Relaxed structures: F-43m GaN(110) on Fm-3m NaF(100)

3 cells of GaN(110) on 4 of NaF(100), with [001] along [001]; the film is strained by +1.1% and −4.7% in the plane and +0.3% along its normal. The learned potential PET-MAD placed the film on the substrate, for up to three pairs of terminations. DFT then relaxed up to 6 Å on each side of the interface, with the rest of the substrate held and the rest of the film rigid, and the same atoms of each slab alone.

The interface (32 F, 36 Ga, 36 N and 32 Na atoms), relaxed in r2SCAN+rVV10:
136
Lattice="3.2144 3.2144 0 -6.4288 6.4288 0 0 0 50.4" pbc="T T F"
F -3.212 3.213 7.042
F 0.002 3.213 7.042
F -6.427 6.427 7.042
F -3.212 6.427 7.042
Na -1.607 4.819 7.078
Na 1.608 4.819 7.078
Na -4.821 8.033 7.078
Na -1.607 8.033 7.078
F -1.6 1.611 9.359
Na -3.209 3.217 9.353
Na 0.006 3.217 9.353
F -4.814 4.825 9.359
F -1.6 4.825 9.359
Na -6.423 6.432 9.353
Na -3.209 6.432 9.353
F -4.814 8.04 9.359
F 0 0 11.647
Na -1.607 1.607 11.647
Na 1.607 1.607 11.647
F -3.214 3.214 11.647
F 0 3.214 11.647
Na -4.822 4.822 11.647
Na -1.607 4.822 11.647
F -3.214 6.429 11.647
Na 0 0 13.92
F -1.607 1.607 13.92
F 1.607 1.607 13.92
Na -3.214 3.214 13.92
Na 0 3.214 13.92
F -4.822 4.822 13.92
F -1.607 4.822 13.92
Na -3.214 6.429 13.92
F 0 0 16.193
Na -1.607 1.607 16.193
Na 1.607 1.607 16.193
F -3.214 3.214 16.193
F 0 3.214 16.193
Na -4.822 4.822 16.193
Na -1.607 4.822 16.193
F -3.214 6.429 16.193
F -1.602 1.602 18.477
Na -0.007 3.221 18.475
F -4.824 4.824 18.476
F -1.607 4.819 18.504
Na -6.427 6.427 18.476
Na -3.204 6.419 18.474
Na 0.001 6.426 18.498
F -4.821 8.034 18.463
Na -4.818 8.033 20.677
Na -1.606 1.608 20.754
F 0.031 3.185 20.778
Na -4.815 4.817 20.752
Na -1.608 4.818 20.829
F -6.426 6.427 20.809
F 0.001 6.423 20.789
F -3.238 6.456 20.775
F -1.56 1.576 22.936
F -4.842 4.861 22.929
Na -0.011 3.227 23.031
Na -3.194 6.414 23.032
F -1.614 4.811 23.159
Na -3.21 3.211 23.289
Na -6.408 6.439 23.533
F -4.842 7.973 24.021
N 1.8 3.838 25.789
N -0.325 6.028 25.786
N -2.518 8.149 25.786
Ga -4.349 8.434 25.88
Ga 0.052 4.26 26.068
Ga -2.096 6.4 26.064
Ga -0.647 1.401 27.36
N -0.891 3.307 27.422
Ga -2.772 3.579 27.388
N -3.047 5.46 27.421
Ga -4.953 5.704 27.357
N -5.193 7.588 27.391
N 1.791 3.854 29
Ga -0.105 4.097 29.033
N -0.353 5.999 29.001
Ga -2.256 6.247 29.031
N -2.498 8.143 28.999
Ga -4.4 8.38 28.988
Ga -0.647 1.41 30.588
N -0.896 3.312 30.602
Ga -2.795 3.557 30.593
N -3.039 5.456 30.602
Ga -4.942 5.704 30.588
N -5.175 7.605 30.589
N 1.786 3.853 32.186
Ga -0.114 4.095 32.186
N -0.356 5.996 32.186
Ga -2.256 6.238 32.186
N -2.499 8.139 32.186
Ga -4.399 8.38 32.186
Ga -0.649 1.416 33.781
N -0.892 3.317 33.78
Ga -2.792 3.559 33.781
N -3.035 5.46 33.78
Ga -4.935 5.702 33.781
N -5.178 7.603 33.78
N 1.786 3.853 35.375
Ga -0.114 4.095 35.375
N -0.356 5.996 35.375
Ga -2.256 6.238 35.375
N -2.499 8.139 35.375
Ga -4.399 8.38 35.375
Ga -0.649 1.416 36.97
N -0.892 3.317 36.969
Ga -2.792 3.559 36.97
N -3.035 5.46 36.969
Ga -4.935 5.702 36.97
N -5.178 7.603 36.969
N 1.786 3.853 38.564
Ga -0.114 4.095 38.564
N -0.356 5.996 38.564
Ga -2.256 6.238 38.564
N -2.499 8.139 38.564
Ga -4.399 8.38 38.564
Ga -0.642 1.422 40.133
Ga -2.785 3.565 40.133
Ga -4.928 5.708 40.133
N -0.884 3.322 40.163
N -3.027 5.465 40.163
N -5.17 7.608 40.163
N 1.784 3.846 41.744
N -0.359 5.989 41.744
N -2.502 8.132 41.744
Ga -0.104 4.1 41.793
Ga -2.247 6.243 41.793
Ga -4.39 8.386 41.793
Ga -0.496 1.562 43.122
Ga -2.639 3.704 43.122
Ga -4.782 5.847 43.122
N -0.878 3.323 43.379
N -3.021 5.465 43.379
N -5.164 7.608 43.379

The strained slab of F-43m GaN(110) alone (36 Ga and 36 N atoms), relaxed in r2SCAN+rVV10:
72
Lattice="3.2144 3.2144 0 -6.4288 6.4288 0 0 0 30.72" pbc="T T F"
N 1.802 3.863 6.556
N -0.341 6.006 6.556
N -2.484 8.149 6.556
Ga 0.039 4.244 6.806
Ga -2.104 6.386 6.806
Ga -4.247 8.529 6.806
Ga -0.64 1.422 8.144
Ga -2.783 3.565 8.144
Ga -4.926 5.708 8.144
N -0.895 3.311 8.19
N -3.038 5.454 8.19
N -5.181 7.597 8.19
N 1.795 3.858 9.779
Ga -0.106 4.101 9.801
N -0.348 6.001 9.779
Ga -2.249 6.244 9.801
N -2.491 8.144 9.779
Ga -4.392 8.386 9.8
Ga -0.648 1.417 11.37
N -0.89 3.318 11.378
Ga -2.791 3.56 11.37
N -3.033 5.461 11.378
Ga -4.934 5.703 11.37
N -5.176 7.604 11.378
N 1.789 3.856 12.965
Ga -0.111 4.098 12.965
N -0.354 5.999 12.965
Ga -2.254 6.241 12.965
N -2.497 8.142 12.965
Ga -4.397 8.384 12.965
Ga -0.647 1.42 14.56
N -0.89 3.321 14.56
Ga -2.789 3.563 14.56
N -3.032 5.464 14.56
Ga -4.933 5.706 14.56
N -5.175 7.607 14.56
N 1.789 3.856 16.154
Ga -0.111 4.098 16.154
N -0.354 5.999 16.154
Ga -2.254 6.241 16.154
N -2.497 8.142 16.154
Ga -4.397 8.384 16.154
Ga -0.647 1.42 17.749
N -0.89 3.321 17.749
Ga -2.789 3.563 17.749
N -3.032 5.464 17.749
Ga -4.933 5.706 17.749
N -5.175 7.607 17.749
N 1.789 3.856 19.343
Ga -0.111 4.098 19.343
N -0.354 5.999 19.343
Ga -2.254 6.241 19.343
N -2.497 8.142 19.343
Ga -4.397 8.384 19.343
Ga -0.639 1.425 20.912
N -0.881 3.326 20.942
Ga -2.782 3.568 20.912
N -3.024 5.469 20.942
Ga -4.925 5.711 20.912
N -5.167 7.612 20.942
N 1.787 3.85 22.523
N -0.356 5.992 22.523
N -2.499 8.136 22.523
Ga -0.101 4.104 22.572
Ga -2.244 6.247 22.572
Ga -4.387 8.39 22.572
Ga -0.493 1.565 23.901
Ga -2.636 3.708 23.901
Ga -4.779 5.851 23.901
N -0.876 3.326 24.158
N -3.018 5.469 24.158
N -5.161 7.612 24.158
